Relaxed structures: CrRu2Sn

In CrRu2Sn, one Cr atom in 8 was replaced by V or Fe. All runs used one cell of 32 atoms, in which the atoms and the lattice relaxed.

V substituting for Cr in CrRu2Sn (R-3m), 1 in 8, spin-polarized, relaxed in r2SCAN:
{"group": "R-3m", "cell": {"a": 8.763, "c": 21.432}, "sites": [["Cr", "3b", 0, 0, 0.5], ["Cr", "9d", 0, 0.5, 0.5], ["Cr", "9e", 0, 0.5, 0], ["Ru", "6c", 0, 0, 0.124], ["Ru", "6c", 0, 0, 0.3749], ["Ru", "18h", 0.0007, 0.5004, 0.8751], ["Ru", "18h", 0.0031, 0.5016, 0.6255], ["Sn", "6c", 0, 0, 0.2501], ["Sn", "18h", 0.0018, 0.5009, 0.2494], ["V", "3a", 0, 0, 0]]}

Fe substituting for Cr in CrRu2Sn (R-3m), 1 in 8, spin-polarized, relaxed in r2SCAN:
{"group": "R-3m", "cell": {"a": 8.757, "c": 21.424}, "sites": [["Cr", "3b", 0, 0, 0.5], ["Cr", "9d", 0, 0.5, 0.5], ["Cr", "9e", 0, 0.5, 0], ["Fe", "3a", 0, 0, 0], ["Ru", "6c", 0, 0, 0.1253], ["Ru", "6c", 0, 0, 0.3752], ["Ru", "18h", 0.0002, 0.5001, 0.3754], ["Ru", "18h", 0.0003, 0.5001, 0.1252], ["Sn", "6c", 0, 0, 0.2502], ["Sn", "18h", 0.0003, 0.5001, 0.2502]]}
